Relaxed surfaces of Ag8HfNb7O24 (R3)

Miller indices refer to the conventional cell with roughly a = 11.2 Å, c = 13.9 Å. A slab's termination, or an adsorbate's site, needn't be the most stable one. Unless it was free, the lattice is the bulk crystal's, which may come from another functional.

A (10-11) slab (16 Ag, 2 Hf, 14 Nb and 48 O atoms, net moment 1.1 μB), relaxed in r2SCAN with the first 28 atoms held:
80
Lattice="7.8977 0 0 -0.1469 7.8964 0 0 0 29.2988" pbc="T T F"
Nb 7.598 0.317 11.79
Nb 3.647 0.294 11.916
Nb 3.575 4.243 11.909
Nb 7.524 4.25 11.911
O 3.926 6.1 12.047
O 0.035 2.163 12.08
O 5.67 3.86 12.056
O 1.661 7.796 12.086
O 7.277 7.762 13.686
O 4.036 0.478 13.75
Ag 5.641 2.229 13.831
O 3.41 3.889 13.763
O -0.013 4.453 13.754
Ag 1.628 2.255 13.851
Ag 5.526 6.221 13.857
Ag 1.505 6.274 13.904
O 1.804 0.507 15.395
O 7.366 2.268 15.41
O 5.589 4.479 15.483
O 3.298 6.153 15.458
Hf 7.642 0.251 15.743
Nb 3.694 0.369 15.881
Nb 7.428 4.196 15.858
Nb 3.494 4.317 15.856
O 3.959 2.237 15.998
O 1.665 3.893 16.006
O -0.021 6.095 16.006
O 5.473 7.819 15.988
O 1.977 0.121 7.365
O 7.785 2.176 7.386
O 5.713 4.049 7.503
O 3.73 6.007 7.506
O 5.768 0.08 7.846
O 7.741 5.948 7.834
Hf 7.852 0.171 7.888
Nb 3.759 0.139 8.016
O 3.842 2.084 7.995
O 1.838 4.025 8.023
Nb 7.545 3.979 7.991
Nb 3.748 4.215 8.052
Ag 5.748 6.249 9.65
Ag 5.611 2.059 9.695
Ag 1.807 2.236 9.716
Ag 1.528 6.036 9.701
O 0.204 0.406 9.806
O 7.378 3.739 9.806
O 4.068 4.412 9.838
O 3.36 7.725 9.808
O 5.753 0.411 11.428
O 7.373 6.069 11.421
O 3.504 2.133 11.465
O 1.734 4.344 11.462
O 3.38 0.029 17.715
Ag 1.631 2.289 17.748
O 7.277 3.874 17.717
O 3.844 4.518 17.7
Ag 1.547 6.291 17.748
Ag 5.425 6.256 17.72
O 0.066 0.564 17.779
Ag 5.5 2.348 17.775
O 7.178 6.224 19.266
O 5.594 0.56 19.372
O 3.343 2.314 19.388
O 1.533 4.523 19.388
Nb 7.461 0.481 19.66
Nb 7.348 4.417 19.787
Nb 3.57 0.477 19.884
Nb 3.389 4.381 19.868
O 5.476 4.072 19.976
O 3.686 6.285 20.024
O 1.657 0.152 20.058
O 7.666 2.313 20.096
Ag 1.106 6.402 21.42
O 7.275 7.717 21.53
O 3.996 0.69 21.639
O 3.208 4 21.637
O 7.75 4.655 21.6
Ag 5.449 6.459 21.575
Ag 5.402 2.434 21.668
Ag 1.498 2.542 21.656

A (10-11) slab (16 Ag, 2 Hf, 14 Nb and 48 O atoms), relaxed in r2SCAN with the first 32 atoms held:
80
Lattice="7.8977 0 0 -0.1469 7.8964 0 0 0 29.192" pbc="T T F"
Hf 7.789 0.107 11.758
Nb 3.841 0.225 11.897
Nb 7.575 4.052 11.874
Nb 3.641 4.173 11.872
O 4.106 2.093 12.014
O 1.812 3.749 12.022
O 0.126 5.951 12.021
O 5.62 7.674 12.003
O 7.429 3.784 13.739
O 3.996 4.351 13.73
O 3.376 7.78 13.737
O 0.182 0.389 13.782
Ag 1.729 2.142 13.771
Ag 5.679 2.178 13.792
Ag 5.627 6.128 13.756
Ag 1.634 6.154 13.797
O 5.735 0.429 15.398
O 3.475 2.146 15.435
O 1.725 4.373 15.432
O 7.348 6.077 15.395
Nb 7.598 0.317 15.701
Nb 3.647 0.294 15.827
Nb 3.575 4.243 15.82
Nb 7.524 4.25 15.822
O 0.035 2.163 15.991
O 5.67 3.86 15.966
O 3.926 6.1 15.957
O 1.661 7.796 15.997
O 7.277 7.762 17.596
O 4.036 0.478 17.661
O 3.41 3.889 17.674
O -0.013 4.453 17.664
O 5.924 0.012 7.323
O -0.109 5.93 7.34
O 3.917 1.991 7.389
O 1.911 3.96 7.409
O 0.023 1.945 7.785
O 5.889 3.9 7.832
O 3.907 5.892 7.845
O 1.873 7.847 7.797
Nb 7.724 0.043 7.852
Nb 3.913 0.175 7.906
Nb 3.722 3.988 7.937
Nb 7.791 4.129 7.91
O 7.37 7.637 9.636
O 4.218 0.362 9.682
Ag 1.699 2.02 9.724
Ag 5.856 2.189 9.713
O 3.541 3.696 9.722
O 0.156 4.34 9.687
Ag 1.809 6.169 9.734
Ag 5.569 5.977 9.753
O 1.969 0.302 11.32
O 7.564 2.122 11.339
O 5.748 4.289 11.422
O 3.501 5.987 11.39
Ag 1.737 2.245 17.7
Ag 5.614 2.174 17.693
Ag 1.672 6.096 17.689
Ag 5.535 6.215 17.768
O 7.507 2.214 19.148
O 1.827 0.5 19.305
O 5.615 4.411 19.284
O 3.458 6.152 19.34
Hf 7.774 0.1 19.592
Nb 7.458 4.051 19.697
Nb 3.627 0.095 19.853
Nb 3.608 4.135 19.887
O 1.706 3.859 19.984
O -0.045 6.022 20.138
O 4.131 2.22 20.171
O 5.529 7.891 20.161
Ag 5.976 1.774 21.168
O 6.948 3.591 21.486
O 7.71 0.84 21.575
Ag 1.663 2.052 21.587
O 3.821 4.689 21.594
Ag 5.754 5.901 21.62
Ag 1.702 6.056 21.638
O 3.061 7.893 21.609

A (11-20) slab (16 Ag, 2 Hf, 14 Nb and 48 O atoms, net moment 1.7 μB), relaxed in r2SCAN with the first 32 atoms held:
80
Lattice="7.8977 0 0 0.2938 11.2686 0 0 0 26.5533" pbc="T T F"
O 2.131 5.519 11.465
O 2.228 11.208 11.497
Nb 0.08 0.116 11.874
Nb 4.029 0.11 11.87
Ag 2.078 2.886 11.866
Ag 6.098 2.957 11.87
Hf 8.006 5.582 11.87
Nb 4.057 5.763 11.854
Ag 6.169 8.444 11.86
Ag 2.219 8.485 11.87
O 6.173 11.2 12.238
O 5.947 5.521 12.298
O 0.469 9.593 13.032
O 3.678 1.532 13.073
O 0.327 3.866 13.068
O 3.792 7.178 13.079
O 3.901 9.992 13.437
O 0.256 1.121 13.458
O 3.714 4.348 13.45
O 0.385 6.788 13.521
O 5.943 2.769 14.233
O 6.086 8.365 14.233
Nb 4.104 2.932 14.631
Ag 2.109 5.654 14.619
Ag 6.122 5.687 14.624
Nb 0.322 8.477 14.551
Nb 4.256 8.562 14.638
Ag 1.977 0.009 14.663
Ag 5.97 0.056 14.652
Nb 0.153 2.859 14.737
O 2.016 2.727 15.03
O 2.162 8.417 15.017
O 0.284 3.597 7.497
O 0.616 6.892 7.59
Ag 1.997 5.318 7.663
O 3.724 4.073 7.851
Ag 5.053 5.76 8.062
O 4.568 10.127 8.255
O 5.911 7.74 8.425
O 5.884 2.508 8.768
Nb 7.789 7.956 8.825
O 7.915 9.858 8.751
O 2.372 8.451 9.03
Ag 2.14 11.031 8.966
Nb 7.903 2.873 9.058
Ag 6.227 11.133 9.123
Nb 4.016 2.85 9.22
O 1.995 2.333 9.307
Nb 4.169 8.599 9.27
O 4.228 0.963 10.18
O 7.691 4.266 10.231
O 7.537 1.041 10.292
O 4.364 6.802 10.316
O 7.839 7.295 10.613
O 4.245 3.907 10.674
O 4.371 9.52 10.897
O 4.091 1.046 15.707
O 4.229 6.658 15.727
O 7.79 4.258 15.923
O 7.815 9.781 15.932
O 7.573 1.367 15.954
O 7.717 7.018 16.03
O 4.276 3.868 16.247
O 4.414 9.466 16.258
Nb 3.875 0.218 17.344
Nb 4.081 5.717 17.287
Hf 7.759 0.075 17.365
Nb 7.995 5.925 17.444
O 2.084 5.261 17.495
O 2.219 10.843 17.462
Ag 2.25 8.534 17.768
Ag 6.065 8.542 17.776
O 6.101 5.298 17.851
O 6.023 11.031 17.893
Ag 1.733 2.959 17.975
Ag 6.749 3.256 18.213
O 3.545 1.656 18.344
O 4.06 7.128 18.397
O 0.108 1.64 18.621
O 0.304 7.255 18.62

A (2-1-13) slab (24 Ag, 3 Hf, 21 Nb and 72 O atoms, net moment 1 μB), relaxed in r2SCAN with the first 46 atoms held:
120
Lattice="7.8977 0 0 0.1469 17.5273 0 0 0 25.7211" pbc="T T F"
Ag 2.225 2.743 11.107
Ag 2.256 11.502 11.057
Ag 6.269 11.509 11.089
Ag 6.245 2.762 11.176
O 3.901 6.967 11.228
O 7.862 15.783 11.237
O 4.453 4.215 11.741
O 6.09 0.464 11.758
O 2.228 9.195 11.756
O 0.532 12.907 11.777
O 7.772 4.733 11.927
Nb 0.3 0.016 12.005
Nb 4.251 0.139 12.04
O 6.173 8.49 11.986
Nb 0.373 8.895 12.044
Nb 4.323 8.897 12.037
O 3.939 13.451 12.005
O 2.31 17.223 11.975
O 0.474 1.92 12.422
O 4.487 10.721 12.523
Ag 2.27 6.22 12.839
Ag 6.316 15.013 12.812
Ag 6.264 6.245 12.881
Ag 2.366 15.016 12.853
O 3.861 1.712 13.001
O 7.911 10.467 13.027
O 2.278 3.969 13.472
O 0.55 7.718 13.505
O 6.233 12.739 13.5
O 4.57 16.51 13.537
O 6.094 3.181 13.742
Hf 0.255 3.605 13.661
Nb 0.469 12.475 13.709
Nb 4.204 3.679 13.828
O 3.972 8.214 13.77
O 2.309 12.014 13.801
Nb 4.403 12.42 13.817
O 8.009 17.003 13.794
O 4.521 5.485 14.319
O 0.616 14.272 14.277
Ag 2.256 1.025 14.614
Ag 6.269 1.031 14.646
Ag 2.371 9.792 14.664
Ag 6.392 9.812 14.733
O 7.862 5.306 14.794
O 4.048 14.017 14.784
O 3.31 0.068 7.462
O 1.18 2.321 7.481
O 7.246 8.99 7.549
O 5.2 11.269 7.499
Ag 2.265 4.22 7.832
O 3.951 2.977 7.88
Ag 6.252 13.033 7.868
O 2.278 9.798 8.041
O 7.951 11.902 7.984
O 6.157 1.014 8.06
Ag 6.655 16.424 8.137
O 0.745 5.651 8.297
Ag 2.229 7.504 8.305
O 4.719 14.289 8.293
O 7.532 14.544 8.264
Nb 4.239 1.287 8.409
Nb 0.378 10.155 8.424
Ag 2.637 15.948 8.414
O 3.648 5.737 8.464
Ag 6.347 7.347 8.525
Nb 7.845 1.863 8.698
Nb 3.967 10.616 8.676
O 7.567 3.459 9.531
O 3.671 12.151 9.579
O 2.238 14.42 9.843
O 6.077 5.697 9.885
O 0.557 0.664 9.966
O 4.6 9.45 9.951
O 3.863 1.18 10.249
Nb 0.321 5.514 10.163
Hf 0.244 14.195 10.183
Nb 4.273 14.243 10.208
Nb 4.205 5.459 10.267
O 7.939 10.041 10.253
O 2.135 4.947 10.509
O 6.119 13.643 10.461
O 0.441 7.311 10.692
O 4.497 15.993 10.755
O 0.472 2.373 15.339
O 6.235 7.515 15.338
O 2.369 16.293 15.31
O 4.52 11.224 15.372
Nb 0.443 6.956 15.538
Nb 4.52 15.772 15.521
O 2.319 6.817 15.605
O 7.977 11.875 15.601
O 6.391 15.642 15.626
Nb 0.575 15.801 15.583
O 3.786 3.067 15.744
Nb 4.4 7.148 15.651
O 4.641 0.293 16.004
O 0.633 9.029 15.994
O 4.241 8.821 16.743
O 0.374 0.005 16.993
Nb 4.52 1.844 16.995
O 4.497 5.966 17.045
Hf 0.405 10.607 17.013
O 0.681 14.626 16.992
Nb 0.173 1.893 17.09
Ag 2.421 4.767 17.14
Ag 6.436 4.801 17.212
Nb 4.332 10.767 17.189
O 7.934 6.513 17.315
Ag 6.562 13.545 17.275
O 4.06 15.473 17.252
Ag 2.662 13.544 17.366
O 6.275 2.457 17.588
O 2.405 10.888 17.586
O 6.396 10.35 17.725
O 4.748 12.443 17.838
O 1.283 2.929 17.994
Ag 6.554 8.115 17.951
Ag 2.538 16.936 18.029
O 3.542 1.381 18.375

A (01-12) slab (16 Ag, 2 Hf, 14 Nb and 48 O atoms, net moment 2 μB), relaxed in r2SCAN with the first 32 atoms held:
80
Lattice="7.8977 0 0 0 11.0647 0 0 0 26.3247" pbc="T T F"
O 1.665 2.364 11.564
O 5.589 3.148 11.616
O 1.661 7.896 11.602
O 5.588 8.693 11.56
Ag 1.582 11.055 11.643
Ag 5.532 0 11.683
Nb 7.428 2.682 11.676
Ag 5.526 5.528 11.719
Nb 7.451 8.399 11.692
Nb 3.494 2.768 11.761
Ag 1.505 5.532 11.79
Nb 3.5 8.293 11.765
O 7.277 6.73 12.699
O 7.282 1.163 12.792
O 3.298 4.338 12.792
O 3.328 9.87 12.811
O 7.876 3.907 13.134
O 3.85 1.567 13.19
O 3.889 7.113 13.181
O 7.786 9.485 13.213
O 1.578 0.368 14.399
O 5.473 5.127 14.352
Hf 7.495 5.532 14.415
O 1.657 5.96 14.354
O 5.523 10.692 14.407
Ag 1.487 2.782 14.524
Ag 5.48 2.793 14.477
Ag 1.481 8.286 14.52
Ag 5.495 8.282 14.487
Nb 3.428 0 14.578
Nb 7.377 0.004 14.584
Nb 3.547 5.516 14.596
O 7.551 9.426 7.635
O 0.574 5.064 7.817
Ag 1.227 7.97 7.761
O 2.872 6.57 7.855
O 5.363 0.234 8.243
O 5.537 5.086 8.336
O 1.911 0.362 8.355
Ag 5.707 8.576 8.707
Ag 5.596 2.69 8.821
Ag 1.392 2.869 8.763
Hf 7.809 10.952 8.783
Nb 3.785 5.577 9.018
Nb 3.686 11.043 9.037
Nb 7.311 5.506 9.069
O 7.416 1.719 9.809
O 3.196 3.938 9.767
O 7.394 7.234 9.8
O 3.616 9.378 9.806
O 3.902 1.194 10.39
O 4.075 6.726 10.41
O 7.896 9.948 10.42
O 7.782 4.396 10.459
O 7.151 1.699 15.483
O 7.192 7.246 15.522
O 3.296 3.922 15.606
O 3.304 9.453 15.559
O 3.719 1.252 15.929
O 7.88 4.316 16.011
O 3.75 6.784 15.958
O 7.774 9.994 15.999
Nb 7.324 2.668 17.143
Nb 7.275 8.077 17.193
Nb 3.275 2.834 17.428
Nb 3.295 8.39 17.414
Ag 1.396 5.561 17.472
O 1.36 8.096 17.506
O 5.69 9.043 17.463
O 1.386 2.562 17.615
O 5.765 3.539 17.578
Ag 1.256 0.029 17.964
Ag 5.124 0 18.13
O 7.068 1.06 18.094
Ag 5.076 5.525 18.227
O 6.946 6.607 18.201
O 3.25 4.472 18.3
O 3.206 10.032 18.273
O 4.004 1.699 18.622
O 3.938 7.253 18.648
